Relaxed point defects in AgP2K5 (P63/mmc)

Each is one defect in a periodic cell, named by the atoms that it adds and removes. Nearby atoms may have rearranged, and its site needn't be the most stable one. Unless it was free, the lattice is the bulk crystal's, which may come from another functional.

One Ag vacancy (Ag7K40P16, net moment 1 μB), relaxed in r2SCAN:
63
Lattice="-11.3251 0 0 5.6625 -9.8078 0 0 0 18.8467" pbc="T T T"
K 0 -3.269 0.911
K -2.74 -8.226 0.977
K 2.74 -8.226 0.977
K -5.663 -3.164 0.977
P 0 -6.533 2.294
P -8.499 -1.638 2.294
P -2.826 -1.638 2.294
P -5.663 -6.539 2.44
K -2.789 -4.879 2.552
K 2.789 -4.879 2.552
K 0 -0.049 2.552
K -5.663 0 2.913
K -3.337 -7.881 4.712
K 3.337 -7.881 4.712
Ag 0 -6.584 4.712
K -5.663 -3.854 4.712
K 0 -3.269 4.712
Ag -8.455 -1.612 4.712
Ag -2.87 -1.612 4.712
K -5.663 0 6.511
K -2.789 -4.879 6.872
K 2.789 -4.879 6.872
K 0 -0.049 6.872
P -5.663 -6.539 6.983
P 0 -6.533 7.129
P -8.499 -1.638 7.129
P -2.826 -1.638 7.129
K -2.74 -8.226 8.446
K 2.74 -8.226 8.446
K -5.663 -3.164 8.446
K 0 -3.269 8.512
K -5.663 -6.539 10.29
K 0 -6.541 10.366
K -8.492 -1.633 10.366
K -2.833 -1.633 10.366
P -2.83 -8.174 11.719
P 2.83 -8.174 11.719
P -5.663 -3.268 11.719
P 0 -3.269 11.725
K -5.663 -9.8 12.089
K -8.487 -4.908 12.089
K -2.838 -4.908 12.089
K -5.663 0 12.086
Ag -2.834 -8.171 14.135
Ag 2.834 -8.171 14.135
K -5.663 -6.539 14.135
K 0 -6.538 14.135
Ag -5.663 -3.273 14.135
Ag 0 -3.269 14.135
K -8.495 -1.635 14.135
K -2.83 -1.635 14.135
K -5.663 -9.8 16.181
K -8.487 -4.908 16.181
K -2.838 -4.908 16.181
K -5.663 0 16.184
P 0 -3.269 16.545
P -2.83 -8.174 16.551
P 2.83 -8.174 16.551
P -5.663 -3.268 16.551
K 0 -6.541 17.904
K -8.492 -1.633 17.904
K -2.833 -1.633 17.904
K -5.663 -6.539 17.98
